Relaxed surfaces of Nb19Ge5 (P2/m)

Miller indices refer to the conventional cell with roughly a = 7.3 Å, b = 5.2 Å, c = 11.6 Å, beta = 108.4°. A slab's termination, or an adsorbate's site, needn't be the most stable one. Unless it was free, the lattice is the bulk crystal's, which may come from another functional.

A (001) slab (5 Ge and 19 Nb atoms), relaxed in r2SCAN with the first 8 atoms held:
24
Lattice="5.1728 0 0 0 7.3064 0 0 0 24.8302" pbc="T T F"
Ge 2.586 0.022 11.009
Ge 0 3.669 10.984
Nb 2.586 4.59 11.906
Nb 0 6.368 11.913
Nb 1.27 1.852 12.823
Nb 3.903 1.852 12.823
Nb 0 4.536 13.715
Nb 2.586 6.412 13.76
Ge 0 0.158 7.661
Ge 2.586 3.512 7.665
Nb 2.586 0.81 8.246
Nb 0 2.879 8.247
Nb 1.291 5.493 9.164
Nb 3.881 5.493 9.164
Nb 0 1.031 10.176
Nb 2.586 2.66 10.185
Ge 2.586 3.654 14.605
Nb 0 0.021 14.652
Nb 2.586 0.991 15.717
Nb 0 2.788 15.725
Nb 1.3 5.46 16.374
Nb 3.873 5.46 16.374
Nb 0 0.783 17.241
Nb 2.586 2.994 17.249

A (001) slab (10 Ge and 38 Nb atoms), relaxed in r2SCAN with the first 20 atoms held:
48
Lattice="5.1728 0 0 0 14.6128 0 0 0 25.7522" pbc="T T F"
Ge 2.586 0.022 11.009
Ge 0 3.669 10.984
Ge 2.586 7.328 11.009
Ge 0 10.975 10.984
Nb 2.586 4.59 11.906
Nb 0 6.368 11.913
Nb 2.586 11.896 11.906
Nb 0 13.675 11.913
Nb 1.27 1.852 12.823
Nb 3.903 1.852 12.823
Nb 1.27 9.159 12.823
Nb 3.903 9.159 12.823
Nb 0 4.536 13.715
Nb 0 11.842 13.715
Nb 2.586 6.412 13.76
Nb 2.586 13.718 13.76
Nb 0 0 14.673
Ge 2.586 3.653 14.673
Nb 0 7.306 14.673
Ge 2.586 10.96 14.673
Ge 0 7.449 7.666
Ge 2.586 10.839 7.671
Nb 2.586 8.129 8.239
Nb 0 10.168 8.244
Nb 2.586 0.679 8.428
Nb 0 3 8.408
Nb 1.266 5.526 9.257
Nb 3.907 5.526 9.257
Nb 1.315 12.759 9.256
Nb 3.857 12.759 9.256
Nb 2.586 2.681 9.908
Nb 0 1.01 9.964
Nb 0 8.327 10.196
Nb 2.586 9.967 10.189
Nb 2.586 8.321 15.52
Nb 0 2.738 15.567
Nb 2.586 0.977 15.664
Nb 0 10.074 15.71
Nb 1.289 12.764 16.38
Nb 3.884 12.764 16.38
Nb 1.289 5.47 16.565
Nb 3.884 5.47 16.565
Nb 0 0.923 17.324
Nb 2.586 10.162 17.324
Nb 2.586 3.005 17.381
Nb 0 8.034 17.403
Ge 0 3.554 18.126
Ge 2.586 7.425 18.06

A (10-1) slab (20 Ge and 76 Nb atoms), relaxed in r2SCAN:
96
Lattice="5.1728 0 0 0 23.0428 0 0 0 28.6636" pbc="T T F"
Ge 2.586 1.077 7.658
Nb 2.586 5.883 8.183
Nb 2.586 17.386 8.187
Nb 0 1.609 8.439
Ge 0 16.149 8.522
Ge 0 4.638 8.564
Nb 0 7.424 8.595
Nb 0 13.176 8.587
Nb 0 18.929 8.592
Nb 1.256 21.884 8.628
Nb 3.917 21.884 8.628
Nb 1.227 10.31 8.676
Nb 3.946 10.31 8.676
Nb 2.586 3.49 9.096
Nb 2.586 15.088 9.228
Ge 2.586 8.05 9.797
Ge 2.586 19.576 9.78
Nb 2.586 12.67 10.118
Nb 2.586 1.217 10.353
Nb 0 2.901 10.744
Nb 0 14.422 10.784
Nb 0 0.01 10.894
Nb 1.291 5.756 10.852
Nb 3.881 5.756 10.852
Nb 0 8.557 10.903
Nb 0 11.523 10.903
Nb 1.295 17.283 10.858
Nb 3.878 17.283 10.858
Nb 0 20.095 10.88
Nb 2.586 10.347 11.425
Nb 2.586 21.874 11.436
Ge 2.586 3.505 12.032
Ge 2.586 14.997 12.026
Nb 2.586 8.025 12.618
Nb 2.586 19.558 12.618
Nb 0 3.996 13.141
Nb 0 15.523 13.149
Nb 1.267 1.184 13.183
Nb 3.906 1.184 13.183
Ge 0 6.859 13.171
Nb 0 9.724 13.203
Nb 1.266 12.695 13.188
Nb 3.907 12.695 13.188
Ge 0 18.387 13.176
Nb 0 21.245 13.193
Nb 2.586 5.745 13.737
Nb 2.586 17.282 13.757
Ge 2.586 10.377 14.327
Ge 2.586 21.908 14.336
Nb 2.586 3.498 14.926
Nb 2.586 15.003 14.906
Ge 0 2.383 15.493
Nb 0 5.247 15.522
Nb 1.267 8.058 15.48
Nb 3.906 8.058 15.48
Nb 0 11.04 15.471
Ge 0 13.898 15.488
Nb 0 16.762 15.515
Nb 1.266 19.59 15.476
Nb 3.907 19.59 15.476
Nb 0 22.561 15.461
Nb 2.586 1.217 16.046
Nb 2.586 12.727 16.046
Ge 2.586 5.737 16.632
Ge 2.586 17.288 16.638
Nb 2.586 10.411 17.228
Nb 2.586 21.938 17.238
Nb 0 0.685 17.761
Nb 1.291 3.487 17.812
Nb 3.881 3.487 17.812
Nb 0 9.233 17.769
Nb 0 12.19 17.784
Nb 1.295 15.002 17.806
Nb 3.878 15.002 17.806
Nb 0 20.762 17.761
Nb 0 6.341 17.919
Nb 0 17.863 17.88
Nb 2.586 8.025 18.31
Nb 2.586 19.615 18.546
Ge 2.586 1.192 18.866
Ge 2.586 12.709 18.883
Nb 2.586 17.197 19.436
Nb 2.586 5.752 19.568
Nb 1.256 10.401 20.035
Nb 3.917 10.401 20.035
Nb 1.227 21.975 19.988
Nb 3.946 21.975 19.988
Nb 0 1.818 20.069
Ge 0 4.604 20.1
Nb 0 13.356 20.072
Ge 0 16.136 20.142
Nb 0 19.109 20.077
Nb 0 7.633 20.225
Nb 2.586 3.36 20.48
Nb 2.586 14.899 20.476
Ge 2.586 8.165 21.006

A (100) slab (10 Ge and 38 Nb atoms), relaxed in r2SCAN with the first 17 atoms held:
48
Lattice="5.1728 0 0 0 11.5589 0 0 0 27.9764" pbc="T T F"
Nb 0 6.956 11.933
Nb 1.27 2.347 12.538
Nb 3.903 2.347 12.538
Nb 2.586 5.221 12.529
Ge 2.586 8.082 12.534
Nb 2.586 10.982 12.518
Nb 0 9.246 13.153
Ge 0 4.672 13.667
Nb 0 11.542 14.309
Ge 2.586 1.173 14.837
Nb 2.586 4.095 14.836
Nb 1.282 6.953 14.837
Nb 3.891 6.953 14.837
Nb 2.586 9.811 14.839
Nb 0 2.364 15.365
Ge 0 9.233 16.008
Nb 0 4.659 16.522
Nb 0 9.139 7.549
Nb 2.586 1.941 7.944
Ge 2.586 10.374 7.92
Nb 2.586 7.564 8.005
Nb 1.387 4.607 8.08
Nb 3.786 4.607 8.08
Nb 0 11.481 8.53
Ge 0 6.905 9.116
Nb 0 2.302 9.49
Nb 2.586 0.574 10.171
Nb 2.586 6.314 10.206
Nb 1.276 9.203 10.201
Nb 3.896 9.203 10.201
Ge 2.586 3.42 10.296
Nb 0 4.612 10.821
Nb 0 11.556 11.385
Nb 1.292 0.004 17.126
Nb 3.88 0.004 17.126
Ge 2.586 5.85 17.085
Nb 2.586 2.901 17.165
Nb 2.586 8.679 17.2
Nb 0 6.993 17.665
Nb 0 2.349 18.398
Nb 0 9.302 18.879
Nb 1.325 4.77 19.325
Nb 3.847 4.77 19.325
Nb 2.586 1.64 19.449
Ge 2.586 10.413 19.358
Nb 2.586 7.376 19.541
Nb 0 0.099 19.818
Ge 0 6.938 20.363

A (10-2) slab (10 Ge and 38 Nb atoms), relaxed in r2SCAN with the first 24 atoms held:
48
Lattice="5.1728 0 0 0 15.4481 0 0 0 23.8756" pbc="T T F"
Nb 0 2.594 9.991
Nb 0 7.659 9.978
Nb 0 12.91 9.974
Ge 2.586 2.557 11.267
Nb 1.27 5.133 11.25
Nb 3.903 5.133 11.25
Ge 2.586 7.715 11.279
Nb 1.27 10.296 11.308
Nb 3.903 10.296 11.308
Ge 2.586 12.873 11.291
Nb 1.282 15.439 11.279
Nb 3.891 15.439 11.279
Nb 0 2.519 12.585
Nb 0 7.771 12.58
Nb 0 12.835 12.567
Nb 2.586 1.259 13.84
Ge 0 15.404 13.842
Nb 2.586 3.859 13.858
Nb 0 5.137 13.868
Nb 2.586 6.416 13.878
Nb 2.586 9.015 13.896
Ge 0 10.318 13.893
Nb 2.586 11.582 13.88
Nb 2.586 14.141 13.856
Nb 0 2.569 7.526
Nb 0 7.71 7.523
Nb 0 12.867 7.53
Ge 0 5.108 8.646
Nb 0 10.286 8.632
Ge 0 0.038 8.695
Nb 2.586 1.327 8.78
Nb 2.586 3.802 8.766
Nb 2.586 6.451 8.798
Nb 2.586 8.969 8.758
Nb 2.586 11.609 8.757
Nb 2.586 14.132 8.82
Nb 0 2.491 15.363
Nb 0 7.764 15.394
Nb 0 12.871 15.357
Nb 1.341 5.127 16.35
Nb 3.832 5.127 16.35
Nb 1.248 10.314 16.325
Nb 3.925 10.314 16.325
Nb 1.238 15.407 16.3
Nb 3.935 15.407 16.3
Ge 2.586 2.519 16.355
Ge 2.586 7.738 16.386
Ge 2.586 12.866 16.369

A (023) slab (25 Ge and 95 Nb atoms), relaxed in r2SCAN:
120
Lattice="7.3064 0 0 -0.1183 26.835 0 0 0 24.328" pbc="T T F"
Nb 2.498 21.471 7.631
Nb 4.576 26.042 7.628
Nb 2.55 3.598 7.703
Nb 4.64 8.036 7.699
Nb 2.468 12.659 7.664
Nb 4.597 17.007 7.655
Nb 0.004 0.151 7.934
Nb 5.375 2.449 8.008
Nb 1.886 6.883 8.005
Ge -0.02 8.936 8.036
Nb 5.456 11.298 8.014
Nb 1.881 15.869 7.97
Nb 5.222 20.386 7.966
Nb 1.743 24.819 7.997
Ge 7.243 4.506 8.108
Ge 7.178 13.504 8.099
Ge -0.062 17.912 8.092
Ge 7.182 22.424 8.062
Nb 4.376 14.19 8.484
Nb 2.775 18.589 8.534
Nb 4.276 23.059 8.545
Nb 2.892 0.744 8.609
Nb 4.403 5.149 8.554
Nb 2.767 9.55 8.55
Nb 0.819 11.194 9.4
Nb 0.924 2.211 9.539
Nb 6.302 6.687 9.517
Nb 6.255 15.667 9.55
Nb 0.858 20.154 9.499
Nb 6.236 24.609 9.478
Nb 5.342 18.682 9.947
Nb 5.46 0.792 10.017
Nb 1.808 5.219 10.019
Nb 5.447 9.663 9.98
Nb 3.588 11.911 10.016
Nb 1.728 14.259 10.042
Nb 1.749 23.139 9.999
Ge 3.57 16.404 10.142
Ge 3.512 20.849 10.108
Ge 3.557 25.369 10.143
Ge 3.625 2.989 10.183
Ge 3.618 7.415 10.167
Nb 0.797 26.076 10.54
Nb 6.352 3.674 10.631
Nb 0.915 8.132 10.569
Nb 6.347 12.665 10.642
Nb 0.858 17.12 10.585
Nb 6.206 21.557 10.551
Nb 4.553 5.216 11.636
Nb 2.666 9.689 11.632
Nb 4.524 14.183 11.591
Nb 2.625 18.658 11.602
Nb 4.429 23.093 11.581
Nb 2.725 0.745 11.669
Ge 7.268 5.932 12.143
Nb 1.729 12.659 12.134
Nb 5.439 17.149 12.132
Ge 7.195 19.38 12.133
Nb 1.657 21.603 12.115
Ge 7.299 1.472 12.195
Nb 1.749 3.703 12.196
Nb 5.459 8.194 12.194
Ge 7.247 10.426 12.164
Ge 7.227 14.92 12.185
Nb 7.188 23.844 12.164
Nb 5.413 26.085 12.213
Nb 4.563 2.194 12.726
Nb 2.664 6.669 12.737
Nb 4.522 11.164 12.696
Nb 2.635 15.637 12.692
Nb 4.463 20.107 12.659
Nb 2.641 24.595 12.747
Nb 6.33 3.732 13.743
Nb 0.842 8.187 13.686
Nb 0.836 17.178 13.697
Nb 6.273 12.72 13.759
Nb 6.273 21.611 13.788
Nb 0.864 26.13 13.777
Ge 3.563 17.863 14.145
Ge 3.676 0.003 14.22
Ge 3.618 4.449 14.186
Ge 3.57 13.437 14.161
Ge 3.513 22.319 14.185
Nb 5.46 6.593 14.286
Nb 3.6 8.941 14.312
Nb 1.741 11.189 14.348
Nb 5.38 15.633 14.309
Nb 1.728 20.061 14.311
Nb 5.321 24.548 14.329
Nb 1.846 2.17 14.381
Nb 6.33 0.699 14.829
Nb 0.933 5.185 14.778
Nb 0.886 14.166 14.811
Nb 6.264 18.641 14.789
Nb 6.369 9.659 14.928
Nb 0.834 23.079 14.85
Nb 4.296 20.108 15.719
Nb 4.413 2.263 15.794
Nb 2.812 6.662 15.844
Nb 4.421 11.303 15.778
Nb 2.785 15.703 15.774
Nb 2.794 24.628 15.783
Ge 7.25 2.94 16.236
Ge 0.01 7.349 16.229
Ge -0.055 16.346 16.22
Nb 1.732 9.554 16.314
Ge 7.208 11.917 16.292
Nb 5.302 13.97 16.323
Nb 1.813 18.404 16.32
Nb 5.327 22.868 16.331
Ge 7.194 25.263 16.266
Nb 1.966 0.467 16.362
Nb 5.307 4.983 16.358
Nb 7.184 20.701 16.393
Nb 2.548 12.817 16.629
Nb 4.638 17.254 16.625
Nb 2.591 3.845 16.673
Nb 4.72 8.194 16.664
Nb 2.494 21.645 16.7
Nb 4.571 26.216 16.697

A (22-1) slab (25 Ge and 95 Nb atoms), relaxed in r2SCAN:
120
Lattice="8.9521 0 0 -0.0966 21.8931 0 0 0 24.3249" pbc="T T F"
Nb 0.799 2.635 7.626
Nb 5.287 4.734 7.696
Nb 0.835 9.882 7.7
Nb 5.191 12.091 7.667
Nb 0.81 17.236 7.66
Nb 5.309 19.31 7.65
Nb 8.791 0.002 7.921
Nb 6.498 1.953 7.97
Nb 1.986 5.355 8.014
Nb 6.566 9.074 8.024
Nb 1.983 12.639 7.956
Nb 6.382 16.571 7.982
Nb 1.967 20.058 7.99
Ge 4.448 0.043 8.06
Ge 8.897 7.236 8.072
Ge 4.378 7.331 8.135
Ge 8.881 14.595 8.051
Ge 4.321 14.68 8.072
Nb 3.784 2.906 8.547
Nb 3.645 10.134 8.483
Nb 3.707 17.519 8.539
Nb 8.224 4.441 8.577
Nb 8.269 11.792 8.55
Nb 8.149 19.016 8.575
Nb 6.634 13.722 9.401
Nb 2.236 0.971 9.479
Nb 6.685 6.372 9.528
Nb 2.151 15.614 9.496
Nb 6.625 20.971 9.511
Nb 2.201 8.232 9.562
Nb 8.151 1.85 9.99
Nb 3.662 5.438 10.042
Nb 8.173 9.088 9.999
Nb 5.921 10.935 10.005
Nb 3.585 12.822 10
Nb 8.096 16.49 9.954
Nb 3.633 20.062 9.988
Ge 1.463 3.624 10.15
Ge 1.415 18.27 10.137
Ge 5.89 18.268 10.134
Ge 5.968 3.704 10.153
Ge 1.448 10.945 10.158
Nb 0.66 20.981 10.5
Nb 5.27 0.988 10.584
Nb 0.759 6.339 10.62
Nb 0.727 13.668 10.561
Nb 5.186 15.559 10.579
Nb 5.187 8.188 10.68
Nb 3.734 2.754 11.599
Nb 8.173 4.573 11.645
Nb 3.66 10.001 11.61
Nb 8.13 11.9 11.633
Nb 3.655 17.364 11.599
Nb 8.114 19.181 11.622
Nb 5.189 12.833 12.104
Ge 7.389 14.634 12.127
Ge 2.933 14.653 12.127
Nb 0.665 16.383 12.132
Nb 5.129 20.136 12.143
Nb 2.989 0.013 12.162
Ge 7.465 0.013 12.162
Nb 0.753 1.783 12.182
Nb 5.216 5.536 12.193
Ge 2.948 7.267 12.198
Ge 7.445 7.286 12.198
Nb 0.693 9.086 12.221
Nb 6.719 2.739 12.703
Nb 2.226 4.556 12.726
Nb 6.703 10.02 12.692
Nb 2.221 11.918 12.715
Nb 6.661 17.346 12.68
Nb 2.148 19.166 12.726
Nb 0.694 13.732 13.645
Nb 0.695 6.36 13.746
Nb 5.122 15.58 13.705
Nb 0.612 20.932 13.741
Nb 5.221 0.939 13.825
Nb 5.155 8.251 13.764
Ge 4.466 3.649 14.188
Ge -0.008 3.652 14.191
Ge 4.433 10.975 14.166
Ge 8.866 18.216 14.172
Ge 4.418 18.295 14.175
Nb 2.248 1.858 14.337
Nb 2.296 9.097 14.325
Nb -0.04 10.984 14.32
Nb 6.66 12.832 14.326
Nb 2.219 16.481 14.283
Nb 6.682 20.069 14.335
Nb 6.737 5.43 14.371
Nb 8.208 0.948 14.814
Nb 3.73 6.306 14.829
Nb 3.681 13.687 14.763
Nb 8.148 15.547 14.797
Nb 3.645 20.948 14.846
Nb 8.199 8.198 14.924
Nb 6.684 2.904 15.75
Nb 6.61 17.478 15.748
Nb 2.174 4.4 15.786
Nb 6.565 10.128 15.774
Nb 2.236 11.785 15.842
Nb 2.097 19.014 15.777
Ge 1.504 14.589 16.19
Nb 3.914 1.862 16.335
Nb 8.452 5.349 16.343
Ge 1.56 7.239 16.253
Ge 5.953 7.324 16.274
Nb 8.268 12.846 16.301
Ge 5.936 14.684 16.253
Nb 3.896 16.565 16.311
Ge 1.433 21.877 16.265
Nb 6.139 0.024 16.404
Nb 3.898 9.281 16.369
Nb 8.335 19.967 16.355
Nb 5.046 12.038 16.625
Nb 0.594 17.185 16.629
Nb 0.572 2.609 16.675
Nb 5.071 4.683 16.665
Nb 0.69 9.828 16.658
Nb 5.083 19.284 16.699

A (114) slab (25 Ge and 95 Nb atoms), relaxed in r2SCAN:
120
Lattice="8.9521 0 0 -0.0263 21.9558 0 0 0 24.3157" pbc="T T F"
Nb 3.828 1.011 7.619
Nb 8.205 20.835 7.64
Nb 8.34 6.27 7.682
Nb 3.845 8.364 7.686
Nb 8.284 13.559 7.681
Nb 3.834 15.645 7.678
Nb 2.855 3.724 7.923
Nb 0.637 1.858 7.978
Nb 5.014 5.509 8.02
Nb 0.455 9.009 8.006
Nb 4.949 12.906 8.01
Nb 0.474 16.322 7.988
Ge 2.886 18.268 8.028
Nb 4.963 20.228 7.975
Ge 7.415 3.634 8.092
Ge 7.371 10.94 8.101
Ge 2.912 10.985 8.103
Ge 7.339 18.242 8.08
Nb 6.702 0.795 8.464
Nb 2.304 21.135 8.526
Nb 2.238 6.586 8.599
Nb 6.736 8.079 8.563
Nb 2.243 13.838 8.566
Nb 6.718 15.386 8.576
Nb 0.695 19.214 9.417
Nb 5.251 2.716 9.529
Nb 0.764 4.617 9.522
Nb 5.182 9.994 9.522
Nb 0.701 11.922 9.504
Nb 5.136 17.31 9.492
Nb 0.016 0.03 10.017
Nb 2.25 1.872 9.987
Nb 6.67 5.517 10.01
Nb 2.169 9.109 9.994
Nb 6.633 12.813 10.002
Nb 2.162 16.405 9.971
Nb 6.625 20.115 10.019
Ge 4.47 0.023 10.129
Ge 8.921 14.591 10.132
Ge 4.455 7.318 10.153
Ge 8.914 7.304 10.165
Ge 4.434 14.633 10.168
Nb 3.763 4.611 10.541
Nb 3.702 19.228 10.525
Nb 8.216 2.781 10.643
Nb 8.225 10.018 10.583
Nb 3.759 11.927 10.593
Nb 8.216 17.309 10.579
Nb 6.691 0.965 11.577
Nb 2.208 6.4 11.629
Nb 6.675 8.249 11.617
Nb 2.174 13.698 11.623
Nb 6.682 15.539 11.598
Nb 2.206 21.019 11.645
Nb 3.722 9.194 12.139
Ge 1.459 10.962 12.14
Ge 5.957 10.951 12.143
Nb 8.178 12.736 12.144
Nb 8.215 20.103 12.111
Nb 3.722 1.9 12.172
Ge 1.489 3.675 12.176
Ge 5.943 3.685 12.172
Nb 8.179 5.443 12.177
Nb 3.659 16.489 12.204
Ge 1.461 18.296 12.158
Nb 5.937 18.296 12.158
Nb 0.774 0.938 12.693
Nb 5.225 6.387 12.699
Nb 0.74 8.236 12.687
Nb 5.209 13.671 12.739
Nb 0.716 15.573 12.67
Nb 5.192 21.054 12.718
Nb 8.141 2.709 13.723
Nb 3.676 4.619 13.733
Nb 3.685 11.856 13.673
Nb 3.658 19.283 13.737
Nb 8.137 10.026 13.774
Nb 8.171 17.364 13.791
Ge 7.466 0.004 14.147
Ge 2.979 0.045 14.184
Ge 2.986 7.332 14.151
Ge 7.445 7.319 14.163
Ge 7.431 14.613 14.187
Nb 5.267 1.823 14.314
Nb 0.779 5.527 14.322
Nb 5.23 9.119 14.305
Nb 0.698 12.764 14.329
Nb 2.932 14.607 14.299
Nb 5.249 16.477 14.297
Nb 0.76 20.187 14.345
Nb 2.247 2.715 14.812
Nb 6.718 4.643 14.794
Nb 2.184 10.02 14.794
Nb 6.649 11.92 14.787
Nb 6.738 19.282 14.824
Nb 2.227 17.378 14.899
Nb 0.705 0.798 15.749
Nb 0.71 8.051 15.717
Nb 5.156 21.206 15.739
Nb 5.164 6.557 15.753
Nb 0.618 15.457 15.79
Nb 5.198 13.841 15.852
Ge 0.036 3.652 16.212
Ge 4.529 3.696 16.215
Ge 4.485 11.002 16.224
Ge 4.535 18.35 16.236
Nb 6.951 1.731 16.305
Nb 2.493 5.627 16.31
Nb 6.886 9.127 16.295
Nb 2.311 12.779 16.338
Nb 6.911 16.364 16.341
Ge 0.036 18.324 16.288
Nb 2.448 20.27 16.327
Nb 0.093 10.912 16.392
Nb 3.616 1.078 16.634
Nb 8.055 6.273 16.63
Nb 3.56 8.366 16.634
Nb 8.04 20.947 16.637
Nb 8.072 13.626 16.697
Nb 3.669 15.757 16.676

A (010) slab (10 Ge and 38 Nb atoms), relaxed in r2SCAN with the first 21 atoms held:
48
Lattice="7.3064 0 0 3.594 10.9465 0 0 0 25.1137" pbc="T T F"
Ge 3.653 0 11.246
Nb 0.895 0.913 11.246
Nb 2.716 2.767 11.246
Ge 7.285 3.664 11.246
Nb 4.539 4.575 11.246
Nb 6.361 6.372 11.246
Ge 3.616 7.283 11.246
Nb 8.184 8.179 11.246
Nb 10.006 10.033 11.246
Nb 5.454 1.85 12.563
Nb 1.797 5.473 12.551
Nb 5.446 9.097 12.563
Nb 0 0 13.833
Nb 2.771 0.958 13.833
Nb 0.938 2.76 13.833
Ge 3.638 3.689 13.833
Nb 6.354 4.537 13.833
Nb 4.547 6.409 13.833
Ge 7.263 7.257 13.833
Nb 9.962 8.186 13.833
Nb 8.13 9.989 13.833
Nb 5.37 1.723 7.478
Nb 5.531 9.223 7.478
Nb 0 0 8.574
Nb 8.184 2.783 8.745
Ge 3.633 3.681 8.661
Ge 7.268 7.265 8.661
Nb 2.716 8.163 8.745
Nb 2.796 0.956 8.759
Nb 6.355 4.491 8.79
Nb 4.545 6.456 8.79
Nb 8.105 9.99 8.759
Nb 1.797 5.473 9.722
Nb 5.468 1.849 9.919
Nb 5.432 9.097 9.919
Nb 1.797 5.473 15.107
Nb 5.466 1.871 15.346
Nb 5.434 9.076 15.346
Ge 3.653 0 16.314
Nb 0.895 0.927 16.304
Nb 2.697 2.811 16.303
Nb 4.467 4.563 16.307
Nb 6.434 6.384 16.307
Nb 8.203 8.135 16.303
Nb 10.006 10.02 16.304
Ge 7.296 3.696 16.402
Ge 3.604 7.251 16.402
Nb 1.797 5.473 17.604

A (101) slab (20 Ge and 76 Nb atoms), relaxed in r2SCAN with the first 42 atoms held:
96
Lattice="10.3455 0 0 0 15.5319 0 0 0 25.1024" pbc="T T F"
Ge 0 5.203 11.236
Ge 5.173 5.203 11.236
Nb 0 0 11.268
Nb 5.173 0 11.268
Nb 1.27 2.618 11.261
Nb 3.903 2.618 11.261
Nb 6.443 2.618 11.261
Nb 9.075 2.618 11.261
Nb 1.282 7.766 11.268
Nb 3.891 7.766 11.268
Nb 6.455 7.766 11.268
Nb 9.064 7.766 11.268
Ge 0 10.329 11.299
Ge 5.173 10.329 11.299
Nb 1.27 12.914 11.275
Nb 3.903 12.914 11.275
Nb 6.443 12.914 11.275
Nb 9.075 12.914 11.275
Nb 2.586 5.206 12.539
Nb 7.759 5.206 12.539
Nb 2.586 15.523 12.546
Nb 7.759 15.523 12.546
Nb 2.586 10.344 12.563
Nb 7.759 10.344 12.563
Ge 2.586 2.592 13.842
Ge 7.759 2.592 13.842
Nb 0 3.893 13.785
Nb 5.173 3.893 13.785
Nb 0 6.463 13.798
Nb 5.173 6.463 13.798
Ge 2.586 7.781 13.833
Ge 7.759 7.781 13.833
Nb 0 11.658 13.815
Nb 5.173 11.658 13.815
Nb 0 1.291 13.9
Nb 5.173 1.291 13.9
Nb 0 9.057 13.87
Nb 5.173 9.057 13.87
Ge 2.586 12.934 13.851
Ge 7.759 12.934 13.851
Nb 0 14.252 13.887
Nb 5.173 14.252 13.887
Nb 7.759 0 7.499
Nb 2.586 5.227 7.518
Nb 2.586 15.504 7.51
Nb 5.184 1.218 8.689
Nb 10.334 1.218 8.689
Ge 2.586 2.578 8.683
Ge 7.759 2.56 8.692
Ge 2.586 7.756 8.711
Ge 2.586 12.936 8.721
Ge 7.759 12.98 8.714
Nb 0.011 14.292 8.678
Nb 5.162 14.292 8.678
Nb 0.021 3.922 8.817
Nb 5.151 3.922 8.817
Nb 0.052 6.436 8.789
Nb 5.121 6.436 8.789
Ge 7.759 7.774 8.776
Nb 5.174 9.087 8.837
Nb 10.344 9.087 8.837
Nb 5.178 11.61 8.862
Nb 10.34 11.61 8.862
Nb 7.759 5.209 9.729
Nb 2.586 10.298 9.836
Nb 7.759 10.337 9.815
Nb 2.586 5.184 9.945
Nb 2.586 15.52 9.99
Nb 7.759 15.527 9.983
Nb 2.586 5.194 15.103
Nb 7.759 5.209 15.113
Nb 7.759 15.513 15.163
Nb 2.586 10.398 15.317
Nb 7.759 10.369 15.327
Nb 2.586 15.511 15.378
Nb 6.496 2.525 16.313
Nb 9.022 2.525 16.313
Nb 1.327 2.592 16.302
Nb 3.846 2.592 16.302
Nb 1.322 7.807 16.285
Nb 3.851 7.807 16.285
Nb 6.491 7.812 16.29
Nb 9.027 7.812 16.29
Nb 1.344 12.951 16.301
Nb 3.829 12.951 16.301
Nb 6.511 13.002 16.313
Nb 9.007 13.002 16.313
Ge 5.177 10.396 16.352
Ge 10.341 10.396 16.352
Ge 5.188 15.523 16.457
Ge 10.33 15.523 16.457
Nb 0.006 5.194 16.594
Nb 5.166 5.194 16.594
Nb 7.759 0.029 17.596
Nb 7.759 5.101 17.568
Nb 2.586 5.187 17.558
